Relaxed structures: F-43m ZnS(110) on Fd-3m Si(100)

3 cells of ZnS(110) on 4 of Si(100), with [1-10] along [011]; the film is strained by +1.1% and −4.7% in the plane and +2.1% along its normal. The learned potential PET-MAD placed the film on the substrate, for up to three pairs of terminations. DFT then relaxed up to 6 Å on each side of the interface, with the rest of the substrate held and the rest of the film rigid, and the same atoms of each slab alone.

The interface (8 H, 30 S, 68 Si and 30 Zn atoms), relaxed in r2SCAN+rVV10:
136
Lattice="3.8403 0 0 0 15.3612 0 0 0 56" pbc="T T F"
H 1.923 1.659 6.789
H 1.923 5.5 6.789
H 1.923 9.34 6.789
H 1.923 13.18 6.789
H 1.915 3.691 7.939
H 1.915 7.531 7.939
H 1.915 11.371 7.939
H 1.915 15.211 7.939
Si 1.92 2.223 8.163
Si 1.92 6.063 8.163
Si 1.92 9.904 8.163
Si 1.92 13.744 8.163
Si 3.839 1.895 9.454
Si 3.839 5.736 9.454
Si 3.839 9.576 9.454
Si 3.839 13.416 9.454
Si 0 3.818 10.811
Si 0 7.658 10.811
Si 0 11.498 10.811
Si 0 15.339 10.811
Si 1.92 0.002 12.167
Si 1.92 3.842 12.167
Si 1.92 7.683 12.167
Si 1.92 11.523 12.167
Si 1.92 1.92 13.521
Si 1.92 5.76 13.521
Si 1.92 9.601 13.521
Si 1.92 13.441 13.521
Si 0 1.92 14.879
Si 0 5.76 14.879
Si 0 9.601 14.879
Si 0 13.441 14.879
Si 0 0 16.237
Si 0 3.84 16.237
Si 0 7.681 16.237
Si 0 11.521 16.237
Si 1.92 0 17.595
Si 1.92 3.84 17.595
Si 1.92 7.681 17.595
Si 1.92 11.521 17.595
Si 1.92 1.92 18.952
Si 1.92 5.76 18.952
Si 1.92 9.601 18.952
Si 1.92 13.441 18.952
Si 0 1.92 20.31
Si 0 5.76 20.31
Si 0 9.601 20.31
Si 0 13.441 20.31
Si 0 0 21.668
Si 0 3.84 21.668
Si 0 7.681 21.668
Si 0 11.521 21.668
Si 1.92 0 23.026
Si 1.92 3.84 23.026
Si 1.92 7.681 23.026
Si 1.92 11.521 23.026
Si 1.92 1.92 24.383
Si 1.92 5.76 24.383
Si 1.92 9.601 24.383
Si 1.92 13.441 24.383
Si 0.003 1.935 25.745
Si 0 9.602 25.716
Si 0.05 5.766 25.788
Si 3.792 13.416 25.752
Si 0.26 7.734 27.099
Si 3.584 11.483 27.096
Si 3.659 15.355 27.066
Si 0.223 3.825 27.16
Si 1.704 15.33 28.43
Si 2.236 7.853 28.48
Si 1.607 11.469 28.477
Si 2.199 3.754 28.573
Si 2.281 5.831 29.603
Si 1.521 1.877 29.796
Si 1.649 13.42 29.79
Si 1.572 9.608 29.997
Zn 3.587 12.957 31.277
Zn 0.433 8.044 31.481
S 2.71 10.722 31.543
S 2.459 0.952 31.697
Zn 0.342 2.394 31.712
S 2.413 6.438 31.682
Zn 2.342 4.973 33.528
S 0.175 13.714 33.497
S 0.422 3.685 33.563
Zn 2.075 15.015 33.614
S 0.445 8.671 33.735
Zn 2.349 9.945 33.678
S 2.24 1.011 35.496
Zn 0.328 2.325 35.493
S 2.334 6.102 35.543
Zn 0.308 12.543 35.507
Zn 0.418 7.366 35.587
S 2.236 11.277 35.553
S 0.347 3.565 37.467
Zn 2.267 4.854 37.467
S 0.347 8.686 37.467
Zn 2.267 9.975 37.467
S 0.347 13.806 37.467
Zn 2.267 15.095 37.467
S 2.267 1.005 39.406
Zn 0.347 2.294 39.406
S 2.267 6.126 39.406
Zn 0.347 7.415 39.406
S 2.267 11.246 39.406
Zn 0.347 12.535 39.406
S 0.347 3.565 41.345
Zn 2.267 4.854 41.345
S 0.347 8.686 41.345
Zn 2.267 9.975 41.345
S 0.347 13.806 41.345
Zn 2.267 15.095 41.345
S 2.267 1.005 43.284
Zn 0.347 2.294 43.284
S 2.267 6.126 43.284
Zn 0.347 7.415 43.284
S 2.267 11.246 43.284
Zn 0.347 12.535 43.284
S 0.346 3.546 45.243
Zn 2.267 4.843 45.195
S 0.346 8.667 45.243
Zn 2.267 9.964 45.195
S 0.346 13.787 45.243
Zn 2.267 15.084 45.195
S 2.265 1.009 47.13
S 2.265 6.13 47.13
S 2.265 11.25 47.13
Zn 0.346 2.308 47.241
Zn 0.346 7.428 47.241
Zn 0.346 12.549 47.241
Zn 2.262 4.481 48.685
Zn 2.262 9.602 48.685
Zn 2.262 14.722 48.685
S 0.343 3.459 49.24
S 0.343 8.579 49.24
S 0.343 13.7 49.24

The strained slab of F-43m ZnS(110) alone (30 S and 30 Zn atoms), relaxed in r2SCAN+rVV10:
60
Lattice="3.8403 0 0 0 15.3612 0 0 0 32" pbc="T T F"
S 2.265 0.89 7.133
S 2.264 6.011 7.134
S 2.265 11.132 7.133
Zn 0.344 1.913 7.69
Zn 0.342 7.033 7.689
Zn 0.344 12.154 7.69
Zn 2.269 4.861 9.135
Zn 2.268 9.981 9.134
Zn 2.268 15.102 9.135
S 0.348 3.561 9.248
S 0.347 8.681 9.247
S 0.347 13.802 9.248
S 2.268 0.978 11.136
S 2.268 6.099 11.136
S 2.268 11.219 11.136
Zn 0.349 2.274 11.181
Zn 0.348 7.395 11.181
Zn 0.349 12.515 11.181
S 0.349 3.559 13.093
Zn 2.27 4.848 13.094
S 0.349 8.679 13.093
Zn 2.27 9.968 13.094
S 0.349 13.8 13.093
Zn 2.27 15.089 13.094
S 2.269 0.999 15.032
Zn 0.35 2.288 15.033
S 2.269 6.119 15.032
Zn 0.35 7.408 15.033
S 2.269 11.239 15.032
Zn 0.35 12.528 15.033
S 0.349 3.559 16.971
Zn 2.27 4.848 16.972
S 0.349 8.679 16.971
Zn 2.27 9.968 16.972
S 0.349 13.8 16.971
Zn 2.27 15.089 16.972
S 2.269 0.999 18.91
Zn 0.35 2.288 18.911
S 2.269 6.119 18.91
Zn 0.35 7.408 18.911
S 2.269 11.239 18.91
Zn 0.35 12.528 18.911
Zn 2.269 4.837 20.822
Zn 2.269 9.957 20.822
Zn 2.269 15.078 20.822
S 0.349 3.54 20.869
S 0.349 8.66 20.869
S 0.349 13.781 20.869
S 2.268 1.003 22.757
S 2.268 6.123 22.757
S 2.268 11.244 22.757
Zn 0.348 2.301 22.868
Zn 0.348 7.422 22.868
Zn 0.348 12.542 22.868
Zn 2.264 4.475 24.311
Zn 2.264 9.595 24.311
Zn 2.264 14.716 24.311
S 0.345 3.452 24.867
S 0.345 8.573 24.867
S 0.345 13.693 24.867
